Relaxed crystal structures

MgNb2N4 (P-3m1), relaxed in r2SCAN:
{"group": "P-3m1", "cell": {"a": 3.114, "c": 10.398}, "sites": [["Mg", "1a", 0, 0, 0], ["Nb", "2d", "1/3", "2/3", 0.2535], ["N", "2c", 0, 0, 0.3379], ["N", "2d", "1/3", "2/3", 0.8723]]}

MgNb2N4 (Cmcm), relaxed in r2SCAN:
{"group": "Cmcm", "cell": {"a": 3.021, "b": 9.895, "c": 10.446}, "sites": [["Mg", "4c", 0, 0.3858, 0.25], ["Nb", "8f", 0, 0.1313, 0.0822], ["N", "4b", 0, 0.5, 0], ["N", "4c", 0, 0.0402, 0.25], ["N", "8f", 0, 0.2379, 0.6155]]}

MgNb2N4 (P4122), relaxed in r2SCAN:
{"group": "P4_122", "cell": {"a": 6.2, "c": 8.688}, "sites": [["Mg", "4a", 0, 0.2419, 0], ["Nb", "4b", 0.5, 0.221, 0], ["Nb", "4c", 0.257, 0.257, 0.375], ["N", "8d", -0.0089, 0.2598, 0.2542], ["N", "8d", 0.5084, 0.2606, 0.2382]]}

MgNb2N4 (P4122), relaxed in r2SCAN:
{"group": "P4_122", "cell": {"a": 5.976, "c": 9.251}, "sites": [["Mg", "4a", 0, 0.2572, 0], ["Nb", "4a", 0, 0.7638, 0], ["Nb", "4b", 0.5, 0.2785, 0], ["N", "8d", -0.0013, 0.2394, 0.2708], ["N", "8d", 0.5081, 0.2463, 0.2222]]}

MgNb2N4 (C2/m), relaxed in r2SCAN:
{"group": "I2/m", "cell": {"a": 5.379, "b": 3.079, "c": 10.473, "beta": 105.33}, "sites": [["Mg", "2a", 0, 0, 0], ["Nb", "4i", 0.4955, 0, 0.2185], ["N", "4i", 0.2438, 0, 0.3687], ["N", "4i", 0.7984, 0, 0.1515]]}

MgNb2N4 (I-42d), relaxed in r2SCAN:
{"group": "I-42d", "cell": {"a": 6.307, "c": 8.671}, "sites": [["Mg", "4b", 0, 0, 0.5], ["Nb", "8d", 0.0393, 0.25, 0.125], ["N", "16e", -0.0021, 0.2269, 0.8869]]}

MgNb2N4 (Cm), relaxed in r2SCAN:
{"group": "Cm", "cell": {"a": 10.844, "b": 6.234, "c": 6.237, "beta": 124.72}, "sites": [["Mg", "2a", 0, 0, 0], ["Mg", "2a", 0.2506, 0, 0.7637], ["Nb", "2a", 0.6008, 0, 0.8676], ["Nb", "2a", 0.626, 0, 0.4155], ["Nb", "4b", 0.3621, 0.2598, 0.3564], ["N", "2a", 0.3874, 0, 0.6263], ["N", "2a", 0.3984, 0, 0.175], ["N", "2a", 0.8674, 0, 0.5889], ["N", "2a", 0.8755, 0, 0.1606], ["N", "4b", 0.1216, 0.2806, 0.6318], ["N", "4b", 0.143, 0.2665, 0.1399]]}

MgNb2N4 (R-3m), relaxed in r2SCAN:
{"group": "R-3m", "cell": {"a": 3.052, "c": 27.218}, "sites": [["Mg", "3a", 0, 0, 0], ["Nb", "6c", 0, 0, 0.2378], ["N", "6c", 0, 0, 0.3822], ["N", "6c", 0, 0, 0.4745]]}

MgNb2N4 (P3), relaxed in r2SCAN:
{"group": "P3", "cell": {"a": 5.29, "c": 44.309}, "sites": [["N", "1a", 0, 0, 0.0001], ["N", "1b", "1/3", "2/3", 0], ["N", "1c", "2/3", "1/3", 0], ["Nb", "3d", 0.3333, 0, 0.0207], ["N", "3d", 0.6664, 0, 0.0504], ["Mg", "1a", 0, 0, 0.0807], ["Mg", "1b", "1/3", "2/3", 0.0804], ["Mg", "1c", "2/3", "1/3", 0.0804], ["N", "3d", 0.332, 0, 0.1105], ["Nb", "3d", 0.6615, 0, 0.1392], ["N", "3d", 0.3331, 0, 0.1699], ["Nb", "1a", 0, 0, 0.1949], ["Mg", "1b", "1/3", "2/3", 0.1982], ["Mg", "1c", "2/3", "1/3", 0.1982], ["N", "3d", 0.6741, 0, 0.2264], ["Nb", "3d", 0.3358, 0, 0.2565], ["N", "3d", 0.6677, 0, 0.2869], ["Nb", "1a", 0, 0, 0.3127], ["Mg", "1b", "1/3", "2/3", 0.3153], ["Mg", "1c", "2/3", "1/3", 0.3153], ["N", "3d", 0.3262, 0, 0.3434], ["Nb", "3d", 0.665, 0, 0.3737], ["N", "3d", 0.332, 0, 0.4041], ["Nb", "1a", 0, 0, 0.4301], ["Mg", "1b", "1/3", "2/3", 0.4325], ["Mg", "1c", "2/3", "1/3", 0.4325], ["N", "3d", 0.6739, 0, 0.4606], ["Nb", "3d", 0.3348, 0, 0.491], ["N", "3d", 0.6666, 0, 0.5213], ["Nb", "1a", 0, 0, 0.5472], ["Mg", "1b", "1/3", "2/3", 0.5495], ["Mg", "1c", "2/3", "1/3", 0.5495], ["N", "3d", 0.3291, 0, 0.5779], ["Nb", "3d", 0.6639, 0, 0.609], ["N", "1a", 0, 0, 0.6286], ["N", "1b", "1/3", "2/3", 0.6299], ["N", "1c", "2/3", "1/3", 0.6299], ["N", "1a", 0, 0, 0.7102], ["N", "1a", 0, 0, 0.7349], ["N", "1b", "1/3", "2/3", 0.772], ["N", "1b", "1/3", "2/3", 0.7966], ["N", "1c", "2/3", "1/3", 0.8322], ["N", "1c", "2/3", "1/3", 0.8569], ["N", "1a", 0, 0, 0.8934], ["N", "1a", 0, 0, 0.918]]}

MgNb2N4 (Ima2), relaxed in r2SCAN:
{"group": "Ima2", "cell": {"a": 6.284, "b": 8.937, "c": 6.174}, "sites": [["Mg", "4b", 0.25, 0.1366, 0.005], ["Nb", "4a", 0, 0, 0.5338], ["Nb", "4b", 0.25, 0.7804, 0.2523], ["N", "8c", 0.5275, 0.268, -0.0115], ["N", "4b", 0.25, 0.9913, 0.2689], ["N", "4b", 0.25, 1.0025, 0.728]]}

MgNb2N4 (P3), relaxed in r2SCAN:
{"group": "P3", "cell": {"a": 5.242, "c": 40.74}, "sites": [["Mg", "1b", "1/3", "2/3", 0.001], ["Mg", "1c", "2/3", "1/3", 0.0007], ["N", "3d", 0.341, 0.0004, 0.0273], ["Nb", "3d", 0.6707, 0, 0.059], ["N", "3d", 0.3353, 0.0001, 0.0924], ["Nb", "1a", 0, 0, 0.1196], ["Mg", "1b", "1/3", "2/3", 0.1234], ["Mg", "1c", "2/3", "1/3", 0.1234], ["N", "3d", 0.6707, 0, 0.1542], ["Nb", "3d", 0.3289, 0, 0.1872], ["N", "3d", 0.6621, 0, 0.2196], ["Nb", "1b", "1/3", "2/3", 0.2499], ["Nb", "1c", "2/3", "1/3", 0.2499], ["N", "3d", 0.3396, 0, 0.2808], ["Nb", "3d", 0.6707, 0, 0.3132], ["N", "3d", 0.3291, 0, 0.3464], ["Nb", "1a", 0, 0, 0.3797], ["Mg", "1b", "1/3", "2/3", 0.3769], ["Mg", "1c", "2/3", "1/3", 0.3769], ["N", "3d", 0.6678, 0, 0.4081], ["Nb", "3d", 0.3358, 0, 0.4413], ["N", "3d", 0.6731, -0.0001, 0.4742], ["Nb", "1a", 0, 0, 0.5078], ["Mg", "1b", "1/3", "2/3", 0.5051], ["Mg", "1c", "2/3", "1/3", 0.5051], ["N", "3d", 0.3347, -0.0001, 0.5359], ["Nb", "3d", 0.6705, -0.0005, 0.5693], ["N", "3d", 0.3408, -0.0004, 0.601], ["Mg", "1b", "1/3", "2/3", 0.6274], ["Mg", "1c", "2/3", "1/3", 0.6271], ["N", "1b", "1/3", "2/3", 0.6811], ["N", "1b", "1/3", "2/3", 0.7084], ["N", "1c", "2/3", "1/3", 0.7352], ["N", "1c", "2/3", "1/3", 0.762], ["N", "1a", 0, 0, 0.8009], ["N", "1a", 0, 0, 0.8277], ["N", "1b", "1/3", "2/3", 0.8665], ["N", "1b", "1/3", "2/3", 0.8933], ["N", "1c", "2/3", "1/3", 0.9198], ["N", "1c", "2/3", "1/3", 0.9471]]}

MgNb2N4 (Ima2), relaxed in r2SCAN+rVV10:
{"group": "Ima2", "cell": {"a": 6.271, "b": 8.906, "c": 6.162}, "sites": [["Mg", "4b", 0.25, 0.1362, 0.005], ["Nb", "4a", 0, 0, 0.5334], ["Nb", "4b", 0.25, 0.7798, 0.2512], ["N", "8c", 0.5272, 0.2675, -0.0114], ["N", "4b", 0.25, 0.9917, 0.2694], ["N", "4b", 0.25, 0.0014, 0.7288]]}

MgNb2N4 (P3), relaxed in r2SCAN+rVV10:
{"group": "P3", "cell": {"a": 5.281, "c": 39.888}, "sites": [["N", "1a", 0, 0, 0.0001], ["N", "1b", "1/3", "2/3", -0.0001], ["N", "1c", "2/3", "1/3", -0.0001], ["Nb", "3d", 0.3334, 0, 0.023], ["N", "3d", 0.6663, 0, 0.056], ["Mg", "1a", 0, 0, 0.0895], ["Mg", "1b", "1/3", "2/3", 0.0892], ["Mg", "1c", "2/3", "1/3", 0.0892], ["N", "3d", 0.3321, 0, 0.1225], ["Nb", "3d", 0.6617, 0, 0.1544], ["N", "3d", 0.3335, 0, 0.1884], ["Nb", "1a", 0, 0, 0.2162], ["Mg", "1b", "1/3", "2/3", 0.2198], ["Mg", "1c", "2/3", "1/3", 0.2198], ["N", "3d", 0.6738, 0, 0.251], ["Nb", "3d", 0.3359, 0, 0.2844], ["N", "3d", 0.6674, 0, 0.3181], ["Nb", "1a", 0, 0, 0.3469], ["Mg", "1b", "1/3", "2/3", 0.3496], ["Mg", "1c", "2/3", "1/3", 0.3496], ["N", "3d", 0.3265, 0, 0.3807], ["Nb", "3d", 0.6649, 0, 0.4143], ["N", "3d", 0.3323, 0, 0.4481], ["Nb", "1a", 0, 0, 0.477], ["Mg", "1b", "1/3", "2/3", 0.4795], ["Mg", "1c", "2/3", "1/3", 0.4795], ["N", "3d", 0.6735, 0, 0.5107], ["Nb", "3d", 0.3348, 0, 0.5443], ["N", "3d", 0.6664, 0, 0.578], ["Nb", "1a", 0, 0, 0.6068], ["Mg", "1b", "1/3", "2/3", 0.6092], ["Mg", "1c", "2/3", "1/3", 0.6092], ["N", "3d", 0.3295, 0, 0.6407], ["Nb", "3d", 0.6634, 0, 0.6752], ["N", "1a", 0, 0, 0.6969], ["N", "1b", "1/3", "2/3", 0.6986], ["N", "1c", "2/3", "1/3", 0.6986], ["N", "1a", 0, 0, 0.7755], ["N", "1a", 0, 0, 0.8029], ["N", "1b", "1/3", "2/3", 0.8169], ["N", "1b", "1/3", "2/3", 0.8444], ["N", "1c", "2/3", "1/3", 0.8515], ["N", "1c", "2/3", "1/3", 0.8789], ["N", "1a", 0, 0, 0.8937], ["N", "1a", 0, 0, 0.9211]]}
